Relaxed surfaces of Ni3Pt2B2 (C2/m)

Miller indices refer to the conventional cell with roughly a = 8.1 Å, b = 3.0 Å, c = 6.6 Å, beta = 112.5°. A slab's termination, or an adsorbate's site, needn't be the most stable one. Unless it was free, the lattice is the bulk crystal's, which may come from another functional.

A (001) slab (8 B, 12 Ni and 8 Pt atoms), relaxed in RPBE:
28
Lattice="3.0302 0 0 0 8.1931 0 0 0 26.5816" pbc="T T F"
Ni 0 8.185 7.329
Pt 1.515 1.985 8.353
Pt 0 5.794 8.407
B 1.515 7.433 8.493
B 0 3.493 8.676
Ni 0 0.099 9.72
Ni 1.515 4.184 9.797
Ni 1.515 6.554 10.631
Ni 0 2.444 10.672
B 1.515 3.176 11.82
B 0 7.284 11.762
Pt 1.515 0.705 11.992
Pt 0 4.822 12.012
Ni 0 2.55 13.29
Ni 1.515 6.654 13.292
Pt 0 0.306 14.589
Pt 1.515 4.382 14.57
B 1.515 1.921 14.82
B 0 6.028 14.762
Ni 1.515 6.76 15.91
Ni 0 2.651 15.95
Ni 0 5.02 16.784
Ni 1.515 0.913 16.861
B 1.515 5.712 17.906
B 0 1.771 18.089
Pt 1.515 3.411 18.174
Pt 0 7.22 18.229
Ni 1.515 1.02 19.252

A (001) slab with H added as an adsorbate (16 B, 1 H, 24 Ni and 16 Pt atoms), relaxed in RPBE with the first 42 atoms held:
57
Lattice="6.0604 0 0 0 8.1931 0 0 0 26.5816" pbc="T T F"
Ni 0 8.185 6.079
Ni 3.03 8.185 6.079
Pt 1.515 1.985 7.103
Pt 4.545 1.985 7.103
Pt 0 5.794 7.157
Pt 3.03 5.794 7.157
B 1.515 7.433 7.243
B 4.545 7.433 7.243
B 0 3.493 7.426
B 3.03 3.493 7.426
Ni 0 0.099 8.47
Ni 3.03 0.099 8.47
Ni 1.515 4.184 8.547
Ni 4.545 4.184 8.547
Ni 0 2.444 9.422
Ni 3.03 2.444 9.422
Ni 1.515 6.554 9.381
Ni 4.545 6.554 9.381
B 0 7.284 10.512
B 3.03 7.284 10.512
B 1.515 3.176 10.57
B 4.545 3.176 10.57
Pt 1.515 0.705 10.742
Pt 4.545 0.705 10.742
Pt 0 4.822 10.762
Pt 3.03 4.822 10.762
Ni 0 2.55 12.04
Ni 3.03 2.55 12.04
Ni 1.515 6.654 12.042
Ni 4.545 6.654 12.042
Pt 0 0.306 13.339
Pt 3.03 0.306 13.339
Pt 1.515 4.382 13.32
Pt 4.545 4.382 13.32
B 0 6.028 13.512
B 3.03 6.028 13.512
B 1.515 1.921 13.57
B 4.545 1.921 13.57
Ni 0 2.651 14.7
Ni 3.03 2.651 14.7
Ni 1.515 6.76 14.66
Ni 4.545 6.76 14.66
Ni 0 5.002 15.55
Ni 3.03 5.039 15.52
Ni 1.521 0.913 15.607
Ni 4.54 0.913 15.607
B 0 1.926 16.744
B 1.547 5.668 16.668
B 4.513 5.668 16.668
B 3.03 1.588 16.943
Pt 1.585 3.385 16.917
Pt 4.475 3.385 16.917
Pt 3.03 7.294 16.938
Pt 0 7.019 17.142
Ni 1.292 1.007 17.998
Ni 4.768 1.007 17.998
H 0 8.163 18.62

A (001) slab with H added as an adsorbate (16 B, 1 H, 24 Ni and 16 Pt atoms), relaxed in RPBE with the first 42 atoms held:
57
Lattice="6.0604 0 0 0 8.1931 0 0 0 26.5816" pbc="T T F"
Ni 0 8.185 6.079
Ni 3.03 8.185 6.079
Pt 1.515 1.985 7.103
Pt 4.545 1.985 7.103
Pt 0 5.794 7.157
Pt 3.03 5.794 7.157
B 1.515 7.433 7.243
B 4.545 7.433 7.243
B 0 3.493 7.426
B 3.03 3.493 7.426
Ni 0 0.099 8.47
Ni 3.03 0.099 8.47
Ni 1.515 4.184 8.547
Ni 4.545 4.184 8.547
Ni 0 2.444 9.422
Ni 3.03 2.444 9.422
Ni 1.515 6.554 9.381
Ni 4.545 6.554 9.381
B 0 7.284 10.512
B 3.03 7.284 10.512
B 1.515 3.176 10.57
B 4.545 3.176 10.57
Pt 1.515 0.705 10.742
Pt 4.545 0.705 10.742
Pt 0 4.822 10.762
Pt 3.03 4.822 10.762
Ni 0 2.55 12.04
Ni 3.03 2.55 12.04
Ni 1.515 6.654 12.042
Ni 4.545 6.654 12.042
Pt 0 0.306 13.339
Pt 3.03 0.306 13.339
Pt 1.515 4.382 13.32
Pt 4.545 4.382 13.32
B 0 6.028 13.512
B 3.03 6.028 13.512
B 1.515 1.921 13.57
B 4.545 1.921 13.57
Ni 0 2.651 14.7
Ni 3.03 2.651 14.7
Ni 1.515 6.76 14.66
Ni 4.545 6.76 14.66
Ni 0 4.981 15.545
Ni 3.03 5.049 15.535
Ni 1.522 0.912 15.631
Ni 4.538 0.912 15.631
B 0 1.904 16.746
B 1.535 5.69 16.664
B 4.525 5.69 16.664
Pt 1.591 3.383 16.91
Pt 4.47 3.383 16.91
B 3.03 1.539 16.967
Pt 0 7.088 17.02
Pt 3.03 7.314 16.965
Ni 1.245 1.015 18.048
Ni 4.815 1.015 18.048
H 0 0.815 19.12

A (001) slab with H added as an adsorbate (16 B, 1 H, 24 Ni and 16 Pt atoms), relaxed in RPBE with the first 42 atoms held:
57
Lattice="6.0604 0 0 0 8.1931 0 0 0 26.5816" pbc="T T F"
Ni 0 8.185 6.079
Ni 3.03 8.185 6.079
Pt 1.515 1.985 7.103
Pt 4.545 1.985 7.103
Pt 0 5.794 7.157
Pt 3.03 5.794 7.157
B 1.515 7.433 7.243
B 4.545 7.433 7.243
B 0 3.493 7.426
B 3.03 3.493 7.426
Ni 0 0.099 8.47
Ni 3.03 0.099 8.47
Ni 1.515 4.184 8.547
Ni 4.545 4.184 8.547
Ni 0 2.444 9.422
Ni 3.03 2.444 9.422
Ni 1.515 6.554 9.381
Ni 4.545 6.554 9.381
B 0 7.284 10.512
B 3.03 7.284 10.512
B 1.515 3.176 10.57
B 4.545 3.176 10.57
Pt 1.515 0.705 10.742
Pt 4.545 0.705 10.742
Pt 0 4.822 10.762
Pt 3.03 4.822 10.762
Ni 0 2.55 12.04
Ni 3.03 2.55 12.04
Ni 1.515 6.654 12.042
Ni 4.545 6.654 12.042
Pt 0 0.306 13.339
Pt 3.03 0.306 13.339
Pt 1.515 4.382 13.32
Pt 4.545 4.382 13.32
B 0 6.028 13.512
B 3.03 6.028 13.512
B 1.515 1.921 13.57
B 4.545 1.921 13.57
Ni 0 2.651 14.7
Ni 3.03 2.651 14.7
Ni 1.515 6.76 14.66
Ni 4.545 6.76 14.66
Ni 0.013 5.026 15.537
Ni 3.017 5.001 15.541
Ni 1.514 0.942 15.613
Ni 4.547 0.914 15.593
B 4.55 5.721 16.635
B 1.51 5.729 16.656
B 3.027 1.808 16.796
B 0.003 1.684 16.859
Pt 4.569 3.408 16.914
Pt 1.487 3.421 17.043
Pt 3.031 7.196 16.971
Pt 0 7.257 16.956
Ni 1.589 1.007 18.015
Ni 4.472 1.012 17.988
H 1.46 3.971 18.523
